Relaxed structures: Fm-3m CsF(100) on P63/mmc InGaO3(11-20)

4 cells of CsF(100) on 1 of InGaO3(11-20), with [001] along [1-100]; the film is strained by +1.1% and −3.3% in the plane and +0.8% along its normal. The learned potential PET-MAD placed the film on the substrate, for up to three pairs of terminations. DFT then relaxed up to 6 Å on each side of the interface, with the rest of the substrate held and the rest of the film rigid, and the same atoms of each slab alone.

The interface (28 Cs, 28 F, 22 Ga, 22 In and 66 O atoms), relaxed in r2SCAN+rVV10:
166
Lattice="5.753 0 0 0 12.0271 0 0 0 51.2" pbc="T T F"
O 4.141 1.071 6.93
O 3.847 4.84 6.881
O 1.613 7.084 6.93
O 1.907 10.853 6.885
O 0.245 3.335 6.988
O 5.511 9.346 6.987
In 0.028 5.654 7.086
In 5.726 11.667 7.086
Ga 4.187 2.96 7.162
Ga 1.568 8.974 7.162
In 2.872 0.064 8.505
O 0.965 1.006 8.526
In 2.881 6.08 8.504
O 4.788 7.021 8.525
O 2.98 2.9 8.63
Ga 1.085 2.981 8.617
O 2.774 8.911 8.63
Ga 4.669 8.995 8.616
O 1.109 4.961 8.791
O 4.646 10.973 8.79
O 3.876 4.973 10.246
O 1.877 10.986 10.246
In 5.741 0.053 10.297
O 3.823 1.057 10.3
O 0.05 2.939 10.251
Ga 3.882 3.018 10.312
In 0.012 6.068 10.296
O 1.93 7.071 10.3
Ga 1.872 9.032 10.312
O 5.703 8.95 10.251
In 2.877 0 11.933
O 0.959 1.052 11.933
Ga 0.959 3.007 11.933
O 2.877 3.007 11.933
O 0.959 4.962 11.933
In 2.877 6.014 11.933
O 4.794 7.065 11.933
O 2.877 9.02 11.933
Ga 4.794 9.02 11.933
O 4.794 10.976 11.933
In 0 0 13.594
O 3.835 1.052 13.594
O 0 3.007 13.594
Ga 3.835 3.007 13.594
O 3.835 4.962 13.594
In 0 6.014 13.594
O 1.918 7.065 13.594
O 0 9.02 13.594
Ga 1.918 9.02 13.594
O 1.918 10.976 13.594
In 2.877 0 15.255
O 0.959 1.052 15.255
Ga 0.959 3.007 15.255
O 2.877 3.007 15.255
O 0.959 4.962 15.255
In 2.877 6.014 15.255
O 4.794 7.065 15.255
O 2.877 9.02 15.255
Ga 4.794 9.02 15.255
O 4.794 10.976 15.255
In 0 0 16.916
O 3.835 1.052 16.916
O 0 3.007 16.916
Ga 3.835 3.007 16.916
O 3.835 4.962 16.916
In 0 6.014 16.916
O 1.918 7.065 16.916
O 0 9.02 16.916
Ga 1.918 9.02 16.916
O 1.918 10.976 16.916
In 2.877 0 18.576
O 0.959 1.052 18.576
Ga 0.959 3.007 18.576
O 2.877 3.007 18.576
O 0.959 4.962 18.576
In 2.877 6.014 18.576
O 4.794 7.065 18.576
O 2.877 9.02 18.576
Ga 4.794 9.02 18.576
O 4.794 10.976 18.576
In 5.749 0.054 20.224
O 3.827 1.072 20.21
Ga 3.851 3.023 20.238
In 0.007 6.042 20.225
O 1.916 7.065 20.201
Ga 1.881 9.039 20.172
O 5.73 8.968 20.235
O 0.034 2.951 20.266
O 3.858 4.968 20.27
O 1.891 10.994 20.266
O 4.68 10.966 21.732
O 1.075 4.975 21.793
O 2.829 8.887 21.807
O 2.905 2.885 21.919
Ga 1.005 2.985 21.922
Ga 4.716 9.011 21.863
In 2.896 0.102 21.97
O 0.946 0.999 22.027
In 2.88 6.117 21.962
O 4.832 7.052 21.986
Ga 1.66 8.995 23.269
Ga 3.983 2.98 23.504
O 0.095 3.305 23.525
O 3.778 4.941 23.538
In 0.004 5.691 23.47
O 5.577 9.331 23.499
In 5.743 11.674 23.461
O 4.082 1.023 23.564
O 1.69 7.157 23.628
O 1.989 10.823 23.579
F 3.34 2.935 25.366
F 0.076 5.684 25.659
F 0.102 11.786 25.66
Cs 2.935 5.976 26.049
Cs 3.011 11.797 26.051
Cs 0.468 2.696 26.176
Cs 0.017 8.718 26.27
F 2.892 8.91 26.533
F 0.218 2.775 29.233
Cs 3.101 2.797 29.221
Cs 0.155 5.809 29.172
Cs 0.163 11.751 29.159
F 3.031 5.728 29.264
F 0.123 8.78 29.314
Cs 3.002 8.812 29.296
F 3.037 11.904 29.272
Cs 0.179 2.772 32.219
F 3.056 2.772 32.219
F 0.179 5.779 32.219
Cs 3.056 5.779 32.219
Cs 0.179 8.786 32.219
F 3.056 8.786 32.219
F 0.179 11.793 32.219
Cs 3.056 11.793 32.219
F 0.179 2.772 35.218
Cs 3.056 2.772 35.218
Cs 0.179 5.779 35.218
F 3.056 5.779 35.218
F 0.179 8.786 35.218
Cs 3.056 8.786 35.218
Cs 0.179 11.793 35.218
F 3.056 11.793 35.218
Cs 0.179 2.772 38.218
F 3.056 2.772 38.218
F 0.179 5.779 38.218
Cs 3.056 5.779 38.218
Cs 0.179 8.786 38.218
F 3.056 8.786 38.218
F 0.179 11.793 38.218
Cs 3.056 11.793 38.218
Cs 3.062 2.78 41.225
Cs 0.186 5.787 41.225
Cs 3.062 8.793 41.225
Cs 0.186 11.8 41.225
F 0.182 2.777 41.3
F 3.059 5.784 41.3
F 0.182 8.791 41.3
F 3.059 11.798 41.3
F 3.052 2.772 44.139
F 0.176 5.778 44.139
F 3.052 8.785 44.139
F 0.176 11.792 44.139
Cs 0.178 2.773 44.262
Cs 3.055 5.78 44.262
Cs 0.178 8.786 44.262
Cs 3.055 11.793 44.262

The strained slab of Fm-3m CsF(100) alone (28 Cs and 28 F atoms), relaxed in r2SCAN+rVV10:
56
Lattice="5.753 0 0 0 12.0271 0 0 0 32" pbc="T T F"
Cs 0.19 2.775 6.943
Cs 3.065 5.784 6.948
Cs 0.193 8.788 6.938
Cs 3.071 11.797 6.944
F 3.062 2.785 7.065
F 0.186 5.784 7.072
F 3.068 8.789 7.066
F 0.195 11.798 7.073
F 0.18 2.768 9.92
F 3.055 5.782 9.925
F 0.188 8.779 9.915
F 3.069 11.796 9.918
Cs 3.061 2.771 9.997
Cs 0.183 5.776 10.006
Cs 3.067 8.785 9.996
Cs 0.196 11.786 10.006
Cs 0.192 2.764 13.019
F 3.068 2.764 13.019
F 0.192 5.771 13.019
Cs 3.068 5.771 13.019
Cs 0.192 8.778 13.019
F 3.068 8.778 13.019
F 0.192 11.785 13.019
Cs 3.068 11.785 13.019
F 0.192 2.764 16.018
Cs 3.068 2.764 16.018
Cs 0.192 5.771 16.018
F 3.068 5.771 16.018
F 0.192 8.778 16.018
Cs 3.068 8.778 16.018
Cs 0.192 11.785 16.018
F 3.068 11.785 16.018
Cs 0.192 2.764 19.018
F 3.068 2.764 19.018
F 0.192 5.771 19.018
Cs 3.068 5.771 19.018
Cs 0.192 8.778 19.018
F 3.068 8.778 19.018
F 0.192 11.785 19.018
Cs 3.068 11.785 19.018
Cs 3.075 2.772 22.025
Cs 0.199 5.779 22.025
Cs 3.075 8.786 22.025
Cs 0.199 11.792 22.025
F 0.195 2.769 22.1
F 3.071 5.776 22.1
F 0.195 8.783 22.1
F 3.071 11.79 22.1
F 3.065 2.764 24.939
F 0.188 5.771 24.939
F 3.065 8.777 24.939
F 0.188 11.784 24.939
Cs 0.191 2.765 25.062
Cs 3.067 5.772 25.062
Cs 0.191 8.779 25.062
Cs 3.067 11.785 25.062
